Relaxed structures: Fm-3m Al(110) on Ia-3 Mg3P2(110)

18 cells of Al(110) on 2 of Mg3P2(110), with [2-21] along [001]; the film is strained by +0.3% and +0.3% in the plane and +0.0% along its normal. The learned potential PET-MAD placed the film on the substrate, for up to three pairs of terminations. DFT then relaxed up to 6 Å on each side of the interface, with the rest of the substrate held and the rest of the film rigid, and the same atoms of each slab alone.

The interface (Al162Mg120P80), relaxed in r2SCAN+rVV10:
362
Lattice="6.91 9.7722 0 -13.82 9.7722 0 0 0 46.08" pbc="T T F"
P -8.395 6.042 6.725
P 1.97 6.042 6.725
P -1.824 8.316 6.913
P -5.279 18.088 6.913
Mg -7.907 10.848 7.014
Mg 2.458 10.848 7.014
P -8.902 13.149 6.99
P 1.463 13.149 6.99
P -1.976 1.398 7.146
Mg -5.966 5.837 7.11
Mg -4.086 9.114 7.109
Mg 6.279 9.114 7.109
P -5.431 11.17 7.146
Mg -9.421 15.609 7.11
Mg -0.38 6.368 7.256
Mg -3.835 16.14 7.256
Mg 2.368 3.721 7.376
Mg -1.087 13.493 7.376
Mg -3.045 3.669 7.473
Mg -6.5 13.441 7.473
Mg -11.23 9.647 8.751
Mg -0.865 9.647 8.751
Mg -7.958 7.288 8.858
Mg 2.407 7.288 8.858
P -5.291 7.511 8.866
P 5.074 7.511 8.866
Mg -0.622 2.533 9.035
Mg -4.077 12.305 9.035
P -1.613 4.895 9.079
Mg -2.764 7.211 9.058
P -8.682 9.751 9.126
P 1.684 9.751 9.126
P -5.068 14.667 9.079
Mg -6.219 16.983 9.058
P -11.965 12.056 9.332
P -1.6 12.056 9.332
Mg -6.133 9.912 9.369
Mg 4.232 9.912 9.369
Mg -9.35 12.225 9.372
Mg 1.015 12.225 9.372
P -1.575 8.423 11.039
P -5.03 18.195 11.039
Mg -2.82 3.701 11.091
Mg -5.83 6.312 11.063
Mg -6.275 13.473 11.091
Mg -9.285 16.084 11.063
P -1.575 1.45 11.231
Mg -0.594 6.023 11.177
P -8.458 6.345 11.23
P 1.907 6.345 11.23
P -5.03 11.222 11.231
Mg -4.049 15.795 11.177
Mg 2.387 3.877 11.317
Mg -1.068 13.649 11.317
P -5.334 3.797 11.419
Mg -9.437 8.777 11.376
Mg 0.928 8.777 11.376
Mg -12.872 10.724 11.385
Mg -2.507 10.724 11.385
P -8.789 13.569 11.419
P -1.891 5.002 13.136
Mg -2.626 7.52 13.114
Mg -5.944 9.771 13.06
Mg 4.421 9.771 13.06
P -5.346 14.774 13.136
Mg -6.081 17.292 13.114
P 1.728 2.443 13.336
P -5.183 7.329 13.336
P 5.183 7.329 13.336
Mg -9.536 11.928 13.281
Mg 0.829 11.928 13.281
P -1.728 12.215 13.336
Mg -0.829 2.73 13.39
Mg -4.284 12.502 13.39
P -8.474 9.657 13.535
P 1.891 9.657 13.535
Mg -4.421 4.887 13.611
Mg -7.739 7.138 13.557
Mg 2.626 7.138 13.557
Mg -7.876 14.659 13.611
P -1.564 1.106 15.252
Mg 2.489 3.903 15.313
Mg -0.966 5.868 15.314
P -5.019 10.878 15.252
Mg -0.966 13.675 15.313
Mg -4.421 15.641 15.314
Mg -12.765 10.787 15.367
Mg -2.4 10.787 15.367
P -1.891 8.32 15.451
Mg -9.76 8.662 15.536
Mg 0.605 8.662 15.536
P -8.801 13.206 15.451
P 1.564 13.206 15.451
P -5.346 18.092 15.451
Mg -4.51 8.374 15.588
Mg 5.855 8.374 15.588
Mg -7.515 10.977 15.59
Mg 2.85 10.977 15.59
P -8.801 6.223 15.651
P 1.564 6.223 15.651
Mg -1.055 2.413 17.346
Mg -4.284 4.79 17.291
Mg -4.51 12.185 17.346
Mg -7.739 14.562 17.291
P 1.564 2.558 17.367
P -1.891 12.331 17.367
Mg -7.515 7.458 17.512
Mg 2.85 7.458 17.512
P -1.728 4.886 17.567
P -8.638 9.772 17.567
P 1.728 9.772 17.567
Mg -9.76 12.087 17.622
Mg 0.605 12.087 17.622
P -5.183 14.658 17.567
Mg 0.829 4.982 17.843
P -5.019 7.214 17.767
Mg -2.4 7.36 17.788
Mg -2.626 14.755 17.843
P -8.474 16.986 17.767
Mg -5.855 17.132 17.788
P -5.019 3.549 19.483
Mg -9.76 8.568 19.544
Mg 0.605 8.568 19.544
Mg -12.765 11.17 19.546
Mg -2.4 11.17 19.546
P -8.474 13.322 19.483
Mg -7.515 10.882 19.599
Mg 2.85 10.882 19.599
P -1.564 1.452 19.683
P -8.474 6.338 19.683
P 1.891 6.338 19.683
P -5.019 11.225 19.683
Mg -2.489 3.904 19.82
Mg -5.944 5.869 19.821
Mg -4.51 8.757 19.767
Mg 5.855 8.757 19.767
Mg -5.944 13.676 19.82
Mg -9.399 15.642 19.821
P -12.256 8.666 19.883
P -1.891 8.666 19.883
Mg 0.964 4.93 21.539
Mg 0.797 12.381 21.535
Mg -2.505 14.655 21.499
P -8.784 9.901 21.62
P 1.526 9.884 21.595
Mg -9.512 12.423 21.581
P -12.063 12.235 21.747
Mg -6.066 16.789 21.71
Mg -2.622 7.054 21.782
P -5.173 7.315 21.816
P 5.183 7.348 21.774
Mg -7.717 7.629 21.849
P -1.758 12.219 21.784
Mg 2.613 7.641 21.856
Mg -0.783 2.281 21.984
P -1.538 4.783 22.003
Mg -4.311 12.015 22.034
P -5.041 14.523 22.015
Mg -11.302 9.783 22.071
Mg -1.003 9.781 22.162
P -8.454 6.002 23.688
Mg 6.073 8.76 23.7
Mg 2.553 10.679 23.735
Mg -9.329 15.677 23.739
P 1.856 6.088 23.759
Mg -4.484 8.844 23.778
P 1.578 13.173 23.829
Mg 2.36 3.602 23.94
Mg -2.899 3.8 23.906
Mg -5.874 5.886 23.866
Mg -7.999 10.814 23.856
P -8.816 13.26 23.932
P -5.248 18.023 23.892
P -1.955 8.312 23.998
P 5.041 11.084 24.02
Mg -1.02 13.287 23.997
Mg -3.987 15.785 24.007
Mg -0.668 6.134 24.138
P -5.434 11.13 24.135
Mg -6.29 13.531 24.063
P -8.628 17.063 25.747
Mg -8.172 7.472 25.76
P -5.613 7.594 25.761
Mg -11.581 9.784 25.801
Mg -0.803 2.725 25.883
P -1.45 11.727 25.877
P 1.64 2.435 25.983
Mg 1.061 12.042 26.042
Mg -3.892 12.079 26.034
Mg -6.149 16.713 25.964
P -2.036 4.976 26.093
Mg 2.627 6.968 26.075
Mg -0.795 9.303 26.071
P 1.977 9.58 26.128
Mg 4.676 9.737 26.148
P -4.893 14.492 26.095
Mg -3.166 7.327 26.188
P -8.899 9.975 26.173
Mg -9.668 12.649 26.311
Mg -6.149 10.103 26.385
Al -1.092 6.47 28.035
Al -3.45 4.782 28.147
Al -3.541 9.775 28.135
Al -5.916 13.064 28.056
Al -8.253 16.457 28.106
Al 1.186 3.204 28.191
Al -5.765 7.894 28.16
Al 1.001 8.191 28.228
Al -1.265 11.626 28.207
Al -3.575 14.782 28.165
Al 3.364 4.981 28.257
Al -8.06 11.348 28.259
Al -5.759 18.119 28.307
Al -1.314 1.567 28.373
Al -8.176 6.445 28.37
Al -10.287 9.738 28.361
Al 3.132 9.914 28.39
Al 1.115 13.192 28.466
Al -3.416 7.28 29.413
Al -1.26 9.058 29.44
Al -3.638 12.274 29.445
Al -8.133 13.937 29.434
Al 1.074 5.684 29.516
Al -5.818 10.493 29.463
Al -5.901 15.559 29.527
Al -1.172 4.07 29.583
Al 3.301 7.405 29.55
Al -8.062 8.901 29.647
Al 5.629 8.966 29.614
Al -10.349 12.23 29.555
Al -3.532 2.498 29.697
Al -5.799 5.74 29.702
Al -12.71 10.659 29.662
Al 0.959 10.689 29.671
Al -1.291 13.88 29.674
Al -3.546 17.115 29.652
Al -1.201 6.582 30.949
Al -3.543 9.784 30.936
Al -5.881 13.027 30.933
Al 1.094 3.306 31.047
Al -3.498 4.947 31.043
Al 3.389 4.928 30.994
Al -5.798 8.174 31.046
Al 1.028 8.163 31.015
Al -8.104 11.447 31.021
Al -1.293 11.429 31.041
Al -3.592 14.665 31.034
Al -8.156 16.308 31.022
Al -5.839 17.96 31.039
Al -1.237 1.644 31.067
Al -8.161 6.522 31.08
Al -10.417 9.809 31.101
Al 3.347 9.794 31.109
Al 1.071 13.08 31.112
Al -1.227 4.118 32.402
Al -5.84 5.733 32.444
Al 1.065 5.741 32.396
Al 3.356 7.339 32.396
Al -3.51 7.383 32.369
Al -8.131 8.984 32.424
Al -1.251 8.988 32.383
Al 5.68 8.982 32.414
Al -12.755 10.618 32.425
Al -5.83 10.62 32.389
Al 1.046 10.617 32.432
Al -3.579 12.221 32.365
Al -10.43 12.27 32.398
Al 3.377 12.256 32.439
Al -8.136 13.875 32.385
Al -1.253 13.874 32.433
Al -5.854 15.492 32.39
Al -3.551 17.121 32.425
Al -1.238 1.66 33.834
Al 1.065 3.288 33.834
Al -3.542 4.917 33.834
Al 3.369 4.917 33.834
Al -8.148 6.546 33.834
Al -1.238 6.546 33.834
Al -5.845 8.175 33.834
Al 1.065 8.175 33.834
Al -10.452 9.803 33.834
Al -3.542 9.803 33.834
Al 3.369 9.803 33.834
Al -8.148 11.432 33.834
Al -1.238 11.432 33.834
Al -5.845 13.061 33.834
Al 1.065 13.061 33.834
Al -3.542 14.689 33.834
Al -8.148 16.318 33.834
Al -5.845 17.947 33.834
Al -1.239 4.101 35.27
Al -5.845 5.73 35.27
Al 1.065 5.73 35.27
Al -3.542 7.359 35.27
Al 3.368 7.359 35.27
Al -8.149 8.988 35.27
Al -1.239 8.988 35.27
Al 5.671 8.988 35.27
Al -12.755 10.616 35.27
Al -5.845 10.616 35.27
Al 1.065 10.616 35.27
Al -10.452 12.245 35.27
Al -3.542 12.245 35.27
Al 3.368 12.245 35.27
Al -8.149 13.874 35.27
Al -1.239 13.874 35.27
Al -5.845 15.502 35.27
Al -3.542 17.131 35.27
Al -1.238 1.657 36.638
Al 1.065 3.286 36.638
Al -3.542 4.915 36.638
Al 3.368 4.915 36.638
Al -8.148 6.543 36.638
Al -1.238 6.543 36.638
Al -5.845 8.172 36.638
Al 1.065 8.172 36.638
Al -10.452 9.801 36.638
Al -3.542 9.801 36.638
Al 3.368 9.801 36.638
Al -8.148 11.43 36.638
Al -1.238 11.43 36.638
Al -5.845 13.058 36.638
Al 1.065 13.058 36.638
Al -3.542 14.687 36.638
Al -8.148 16.316 36.638
Al -5.845 17.944 36.638
Al -1.245 4.096 38.104
Al -5.851 5.725 38.104
Al 1.059 5.725 38.104
Al -3.548 7.354 38.104
Al 3.362 7.354 38.104
Al -8.155 8.982 38.104
Al -1.245 8.982 38.104
Al 5.665 8.982 38.104
Al -12.761 10.611 38.104
Al -5.851 10.611 38.104
Al 1.059 10.611 38.104
Al -10.458 12.24 38.104
Al -3.548 12.24 38.104
Al 3.362 12.24 38.104
Al -8.155 13.868 38.104
Al -1.245 13.868 38.104
Al -5.851 15.497 38.104
Al -3.548 17.126 38.104
Al -1.244 1.652 39.413
Al 1.06 3.281 39.413
Al -3.547 4.91 39.413
Al 3.363 4.91 39.413
Al -8.154 6.538 39.413
Al -1.244 6.538 39.413
Al -5.85 8.167 39.413
Al 1.06 8.167 39.413
Al -10.457 9.796 39.413
Al -3.547 9.796 39.413
Al 3.363 9.796 39.413
Al -8.154 11.424 39.413
Al -1.244 11.424 39.413
Al -5.85 13.053 39.413
Al 1.06 13.053 39.413
Al -3.547 14.682 39.413
Al -8.154 16.311 39.413
Al -5.85 17.939 39.413

The strained slab of Fm-3m Al(110) alone (Al162), relaxed in r2SCAN+rVV10:
162
Lattice="6.91 9.7722 0 -13.82 9.7722 0 0 0 25.6" pbc="T T F"
Al -1.241 1.662 7.207
Al 1.063 3.29 7.207
Al -3.544 4.919 7.207
Al 3.366 4.919 7.207
Al -8.151 6.548 7.207
Al -1.241 6.548 7.207
Al -5.847 8.177 7.207
Al 1.063 8.177 7.207
Al -10.454 9.805 7.207
Al -3.544 9.806 7.207
Al 3.366 9.805 7.207
Al -8.151 11.434 7.207
Al -1.24 11.434 7.207
Al -5.847 13.063 7.207
Al 1.063 13.063 7.207
Al -3.544 14.692 7.207
Al -8.15 16.32 7.206
Al -5.847 17.949 7.207
Al -1.24 4.106 8.543
Al -5.846 5.735 8.543
Al 1.063 5.734 8.543
Al -3.543 7.363 8.543
Al 3.367 7.363 8.543
Al -8.15 8.992 8.543
Al -1.24 8.992 8.543
Al 5.67 8.992 8.543
Al -12.757 10.621 8.543
Al -5.847 10.621 8.543
Al 1.063 10.621 8.543
Al -10.453 12.249 8.543
Al -3.543 12.249 8.543
Al 3.367 12.249 8.543
Al -8.15 13.878 8.543
Al -1.24 13.878 8.543
Al -5.847 15.507 8.543
Al -3.543 17.135 8.543
Al -1.24 1.663 9.979
Al 1.063 3.292 9.979
Al -3.543 4.92 9.979
Al 3.367 4.92 9.979
Al -8.15 6.549 9.979
Al -1.24 6.549 9.979
Al -5.847 8.178 9.979
Al 1.063 8.178 9.979
Al -10.453 9.807 9.979
Al -3.543 9.807 9.979
Al 3.367 9.807 9.979
Al -8.15 11.435 9.979
Al -1.24 11.435 9.979
Al -5.846 13.064 9.979
Al 1.063 13.064 9.979
Al -3.543 14.693 9.979
Al -8.15 16.321 9.979
Al -5.846 17.95 9.979
Al -1.239 4.107 11.358
Al -5.846 5.736 11.358
Al 1.064 5.736 11.358
Al -3.542 7.365 11.358
Al 3.368 7.364 11.358
Al -8.149 8.993 11.358
Al -1.239 8.993 11.358
Al 5.671 8.993 11.358
Al -12.756 10.622 11.358
Al -5.846 10.622 11.358
Al 1.065 10.622 11.358
Al -10.452 12.251 11.358
Al -3.542 12.251 11.358
Al 3.368 12.251 11.358
Al -8.149 13.879 11.358
Al -1.239 13.879 11.358
Al -5.846 15.508 11.358
Al -3.542 17.137 11.358
Al -1.237 1.666 12.795
Al 1.066 3.294 12.795
Al -3.541 4.923 12.795
Al 3.369 4.923 12.795
Al -8.147 6.552 12.795
Al -1.237 6.552 12.795
Al -5.844 8.18 12.795
Al 1.066 8.18 12.795
Al -10.451 9.809 12.795
Al -3.541 9.809 12.795
Al 3.369 9.809 12.795
Al -8.147 11.438 12.795
Al -1.237 11.438 12.795
Al -5.844 13.066 12.795
Al 1.066 13.066 12.795
Al -3.541 14.695 12.795
Al -8.147 16.324 12.795
Al -5.844 17.953 12.795
Al -1.238 4.107 14.23
Al -5.845 5.736 14.23
Al 1.066 5.736 14.23
Al -3.541 7.365 14.23
Al 3.369 7.365 14.23
Al -8.148 8.993 14.23
Al -1.238 8.993 14.23
Al 5.672 8.993 14.23
Al -12.755 10.622 14.23
Al -5.845 10.622 14.23
Al 1.066 10.622 14.23
Al -10.451 12.251 14.23
Al -3.541 12.251 14.23
Al 3.369 12.251 14.23
Al -8.148 13.879 14.23
Al -1.238 13.879 14.23
Al -5.845 15.508 14.23
Al -3.541 17.137 14.23
Al -1.238 1.663 15.598
Al 1.066 3.292 15.598
Al -3.541 4.921 15.598
Al 3.369 4.921 15.598
Al -8.148 6.549 15.598
Al -1.238 6.549 15.598
Al -5.844 8.178 15.598
Al 1.066 8.178 15.598
Al -10.451 9.807 15.598
Al -3.541 9.807 15.598
Al 3.369 9.807 15.598
Al -8.148 11.435 15.598
Al -1.238 11.435 15.598
Al -5.844 13.064 15.598
Al 1.066 13.064 15.598
Al -3.541 14.693 15.598
Al -8.148 16.322 15.598
Al -5.844 17.95 15.598
Al -1.244 4.102 17.064
Al -5.851 5.731 17.064
Al 1.06 5.731 17.064
Al -3.547 7.359 17.064
Al 3.363 7.359 17.064
Al -8.154 8.988 17.064
Al -1.244 8.988 17.064
Al 5.666 8.988 17.064
Al -12.761 10.617 17.064
Al -5.851 10.617 17.064
Al 1.06 10.617 17.064
Al -10.457 12.246 17.064
Al -3.547 12.246 17.064
Al 3.363 12.246 17.064
Al -8.154 13.874 17.064
Al -1.244 13.874 17.064
Al -5.851 15.503 17.064
Al -3.547 17.132 17.064
Al -1.243 1.658 18.374
Al 1.06 3.287 18.374
Al -3.546 4.915 18.374
Al 3.364 4.915 18.374
Al -8.153 6.544 18.374
Al -1.243 6.544 18.374
Al -5.85 8.173 18.374
Al 1.06 8.173 18.374
Al -10.456 9.801 18.374
Al -3.546 9.802 18.374
Al 3.364 9.801 18.374
Al -8.153 11.43 18.374
Al -1.243 11.43 18.374
Al -5.85 13.059 18.374
Al 1.06 13.059 18.374
Al -3.546 14.688 18.374
Al -8.153 16.316 18.374
Al -5.85 17.945 18.374

The interface (Al162Mg120P80), relaxed in r2SCAN+rVV10:
362
Lattice="6.91 9.7722 0 -13.82 9.7722 0 0 0 46.08" pbc="T T F"
P -8.829 9.979 6.729
P 1.536 9.979 6.729
Mg 0.942 4.81 6.881
P -5.197 7.393 6.885
P 5.168 7.393 6.885
Mg -9.512 12.309 6.87
Mg 0.853 12.309 6.87
Mg -2.513 14.582 6.881
P -12.032 12.253 6.956
P -1.667 12.253 6.956
P -1.514 4.699 7.108
Mg -2.938 6.688 7.142
P -4.969 14.472 7.108
Mg -6.394 16.46 7.142
Mg -7.536 7.98 7.169
Mg 2.829 7.98 7.169
Mg -0.648 2.337 7.415
Mg -4.103 12.109 7.415
Mg -11.172 9.878 7.462
Mg -0.807 9.878 7.462
P -8.456 6.114 8.781
P 1.909 6.114 8.781
Mg -4.47 8.783 8.849
Mg 5.895 8.783 8.849
Mg -5.817 5.986 8.884
Mg -7.906 10.779 8.917
Mg 2.459 10.779 8.917
Mg -9.272 15.758 8.884
P -1.925 8.296 9.014
P -5.38 18.069 9.014
P -8.758 13.287 9.09
P 1.607 13.287 9.09
Mg 2.455 3.569 9.224
Mg -2.806 3.778 9.15
Mg -0.598 6.092 9.189
Mg -1 13.341 9.224
Mg -6.261 13.55 9.15
Mg -4.053 15.864 9.189
P -1.9 1.343 9.286
P -5.355 11.115 9.286
Mg -11.202 9.653 10.912
Mg -0.837 9.653 10.912
Mg -7.944 7.316 10.967
Mg 2.421 7.316 10.967
P -5.357 7.455 10.997
P 5.008 7.455 10.997
Mg -0.607 2.58 11.153
P -1.721 4.902 11.189
Mg -2.875 7.204 11.24
P -8.642 9.781 11.192
P 1.723 9.781 11.192
Mg -4.062 12.352 11.153
P -5.176 14.675 11.189
Mg -6.33 16.976 11.24
P -11.927 12.105 11.364
P -1.561 12.105 11.364
Mg -9.31 12.246 11.397
Mg 1.055 12.246 11.397
Mg -6.081 9.868 11.452
Mg 4.284 9.868 11.452
P -11.929 8.435 13.092
P -1.564 8.435 13.092
Mg -2.85 3.682 13.153
Mg -0.605 5.996 13.208
Mg -5.855 6.284 13.155
Mg -6.305 13.454 13.153
Mg -4.06 15.768 13.208
Mg -9.31 16.056 13.155
P -1.564 1.452 13.292
P -8.474 6.338 13.292
P 1.891 6.338 13.292
P -5.019 11.225 13.292
Mg 2.4 3.871 13.376
Mg -9.399 8.79 13.429
Mg 0.966 8.79 13.429
Mg -12.854 10.755 13.431
Mg -2.489 10.755 13.431
Mg -1.055 13.643 13.376
P -5.346 3.78 13.492
P -8.801 13.552 13.492
Mg -5.944 9.771 15.132
Mg 4.421 9.771 15.132
P -1.891 5.002 15.208
Mg -2.626 7.52 15.186
P -5.346 14.774 15.208
Mg -6.081 17.292 15.186
P 1.728 2.443 15.408
P -5.183 7.329 15.408
P 5.183 7.329 15.408
Mg -9.536 11.928 15.353
Mg 0.829 11.928 15.353
P -1.728 12.215 15.408
Mg -0.829 2.73 15.462
Mg -4.284 12.502 15.462
Mg -7.739 7.138 15.629
Mg 2.626 7.138 15.629
P -8.474 9.657 15.607
P 1.891 9.657 15.607
Mg -4.421 4.887 15.683
Mg -7.876 14.659 15.683
P -1.564 1.106 17.323
P -5.019 10.878 17.323
Mg 2.489 3.903 17.385
Mg -0.966 5.868 17.386
Mg -12.765 10.787 17.439
Mg -2.4 10.787 17.439
Mg -0.966 13.675 17.385
Mg -4.421 15.641 17.386
P -1.891 8.32 17.523
P -8.801 13.206 17.523
P 1.564 13.206 17.523
P -5.346 18.092 17.523
Mg -9.76 8.662 17.607
Mg 0.605 8.662 17.607
P -8.801 6.223 17.723
P 1.564 6.223 17.723
Mg -4.51 8.374 17.66
Mg 5.855 8.374 17.66
Mg -7.515 10.977 17.662
Mg 2.85 10.977 17.662
Mg -1.055 2.413 19.418
P 1.564 2.558 19.439
Mg -4.284 4.79 19.363
Mg -4.51 12.185 19.418
P -1.891 12.331 19.439
Mg -7.739 14.562 19.363
P -1.728 4.886 19.639
Mg -7.515 7.458 19.584
Mg 2.85 7.458 19.584
P -8.638 9.772 19.639
P 1.728 9.772 19.639
P -5.183 14.658 19.639
Mg -9.76 12.087 19.694
Mg 0.605 12.087 19.694
P -5.019 7.214 19.839
P -8.474 16.986 19.839
Mg 0.829 4.982 19.915
Mg -2.4 7.36 19.86
Mg -2.626 14.755 19.915
Mg -5.855 17.132 19.86
Mg -12.802 11.097 21.536
P -8.439 13.314 21.543
Mg 0.605 8.548 21.63
Mg -9.803 8.565 21.601
Mg -2.399 11.146 21.608
P 1.868 13.314 21.557
P -1.605 1.419 21.696
P 1.935 6.342 21.74
Mg -7.508 10.876 21.678
Mg 2.821 10.857 21.683
P -8.514 6.345 21.773
Mg -4.521 8.769 21.815
P -5.014 11.232 21.754
Mg -2.527 3.889 21.864
Mg -5.999 5.853 21.877
Mg 5.832 8.719 21.904
Mg -5.915 13.688 21.923
Mg -9.357 15.618 21.918
P -1.893 8.65 21.965
P -5.38 18.41 21.995
Mg 0.869 4.951 23.509
P -8.891 9.889 23.62
Mg 0.826 12.327 23.633
Mg -9.631 12.426 23.55
Mg -2.441 14.599 23.61
P 1.686 2.495 23.688
P 1.546 9.843 23.702
Mg -2.755 7.091 23.806
P -5.252 7.326 23.832
P -1.717 12.19 23.844
Mg 2.697 7.64 23.891
Mg -6.002 16.782 23.88
Mg -0.783 2.224 23.955
P -1.621 4.818 24.019
Mg -7.769 7.649 23.96
P -8.578 17.019 23.953
Mg -4.26 12.04 24.107
Mg -11.393 9.83 24.171
Mg -0.997 9.789 24.179
P -4.986 14.532 24.151
P -8.284 5.866 25.744
P 1.758 6.108 25.722
Mg -5.732 5.715 25.784
Mg -4.733 8.804 25.844
Mg -8.153 10.799 25.803
Mg -0.747 6.382 25.932
Mg 2.664 10.482 25.922
P 1.686 12.989 25.929
P -9.095 13.204 25.932
Mg 2.074 3.52 25.959
Mg -2.608 3.565 25.979
P -2.137 8.516 26.016
P 5.178 10.905 25.966
P -5.659 11.133 25.952
Mg -6.506 13.626 26.039
Mg -9.526 15.733 26.001
P -5.085 18.011 26.099
Mg -7.762 18.285 26.086
Mg -1.053 12.971 26.222
Mg -3.853 15.694 26.24
Al 1.428 6.857 28.048
Al -0.962 10.31 28.035
Al 3.676 8.56 28.142
Al -10.271 8.774 28.104
Al 1.268 12.045 28.129
Al -1.062 15.363 28.116
Al -1.001 0.791 28.207
Al -5.477 11.76 28.214
Al -9.967 13.399 28.231
Al -3.299 13.504 28.215
Al -5.669 16.94 28.21
Al 1.376 2.188 28.33
Al -5.51 7.116 28.282
Al -3.112 8.557 28.262
Al -7.806 15.315 28.263
Al -1.017 5.257 28.39
Al -7.919 10.162 28.451
Al -3.333 3.826 28.58
Al 1.351 9.466 29.287
Al -0.981 12.807 29.45
Al -5.557 14.347 29.432
Al 3.689 6.172 29.51
Al -0.835 7.814 29.549
Al -3.18 11.052 29.519
Al -3.355 16.056 29.452
Al -7.884 17.766 29.523
Al 1.409 4.594 29.616
Al -5.66 4.673 29.59
Al -12.508 9.543 29.616
Al 3.58 11.086 29.566
Al -7.764 12.696 29.588
Al -0.951 2.973 29.745
Al -3.247 6.262 29.704
Al -7.891 7.813 29.653
Al -5.507 9.458 29.65
Al -10.177 11.098 29.673
Al -0.89 10.324 30.93
Al 1.379 7.06 31.004
Al -10.177 8.66 31.029
Al 3.618 8.656 30.95
Al -5.527 11.937 31.035
Al 1.326 11.921 30.982
Al -3.274 13.576 30.961
Al -7.819 15.217 30.993
Al -0.998 15.169 31.031
Al -5.569 16.812 31.021
Al 1.375 2.186 31.062
Al -0.928 5.433 31.089
Al -5.559 7.056 31.051
Al -3.208 8.697 31.071
Al -7.867 10.278 31.1
Al 5.934 10.304 31.063
Al -10.127 13.573 31.053
Al -3.264 3.785 31.166
Al -5.579 4.607 32.411
Al 1.372 4.62 32.416
Al -3.246 6.251 32.437
Al 3.677 6.255 32.385
Al -7.862 7.856 32.421
Al -0.92 7.889 32.4
Al -12.462 9.485 32.411
Al -5.546 9.491 32.424
Al 1.354 9.493 32.371
Al -10.159 11.118 32.428
Al -3.219 11.144 32.38
Al 3.636 11.088 32.399
Al -0.957 12.735 32.379
Al -7.841 12.758 32.405
Al -5.551 14.375 32.39
Al -3.273 15.987 32.382
Al -7.87 17.628 32.384
Al -0.932 2.984 32.454
Al 1.361 2.164 33.834
Al -3.246 3.793 33.834
Al -0.943 5.421 33.834
Al -5.55 7.05 33.834
Al 1.361 7.05 33.834
Al -10.156 8.679 33.834
Al -3.246 8.679 33.834
Al 3.664 8.679 33.834
Al -7.853 10.307 33.834
Al -0.943 10.307 33.834
Al 5.967 10.307 33.834
Al -5.55 11.936 33.834
Al 1.361 11.936 33.834
Al -10.156 13.565 33.834
Al -3.246 13.565 33.834
Al -7.853 15.194 33.834
Al -0.943 15.194 33.834
Al -5.55 16.822 33.834
Al -0.943 2.977 35.269
Al -5.55 4.606 35.269
Al 1.36 4.606 35.269
Al -3.247 6.234 35.269
Al 3.664 6.234 35.269
Al -7.853 7.863 35.269
Al -0.943 7.863 35.269
Al -12.46 9.492 35.269
Al -5.55 9.492 35.269
Al 1.36 9.492 35.269
Al -10.157 11.12 35.269
Al -3.247 11.12 35.269
Al 3.664 11.12 35.269
Al -7.853 12.749 35.269
Al -0.943 12.749 35.269
Al -5.55 14.378 35.269
Al -3.247 16.006 35.269
Al -7.853 17.635 35.269
Al 1.36 2.162 36.637
Al -3.246 3.79 36.637
Al -0.943 5.419 36.637
Al -5.55 7.048 36.637
Al 1.36 7.048 36.637
Al -10.156 8.676 36.637
Al -3.246 8.676 36.637
Al 3.664 8.676 36.637
Al -7.853 10.305 36.637
Al -0.943 10.305 36.637
Al 5.967 10.305 36.637
Al -5.55 11.934 36.637
Al 1.36 11.934 36.637
Al -10.156 13.562 36.637
Al -3.246 13.562 36.637
Al -7.853 15.191 36.637
Al -0.943 15.191 36.637
Al -5.55 16.82 36.637
Al -0.949 2.972 38.103
Al -5.556 4.6 38.103
Al 1.354 4.6 38.103
Al -3.253 6.229 38.103
Al 3.657 6.229 38.103
Al -7.859 7.858 38.103
Al -0.949 7.858 38.103
Al -12.466 9.486 38.103
Al -5.556 9.486 38.103
Al 1.354 9.486 38.103
Al -10.163 11.115 38.103
Al -3.253 11.115 38.103
Al 3.657 11.115 38.103
Al -7.859 12.744 38.103
Al -0.949 12.744 38.103
Al -5.556 14.373 38.103
Al -3.253 16.001 38.103
Al -7.859 17.63 38.103
Al 1.355 2.156 39.413
Al -3.252 3.785 39.413
Al -0.948 5.414 39.413
Al -5.555 7.043 39.413
Al 1.355 7.042 39.413
Al -10.162 8.671 39.413
Al -3.252 8.671 39.413
Al 3.658 8.671 39.413
Al -7.858 10.3 39.413
Al -0.948 10.3 39.413
Al 5.962 10.3 39.413
Al -5.555 11.929 39.413
Al 1.355 11.929 39.413
Al -10.162 13.557 39.413
Al -3.252 13.557 39.413
Al -7.858 15.186 39.413
Al -0.948 15.186 39.413
Al -5.555 16.815 39.413
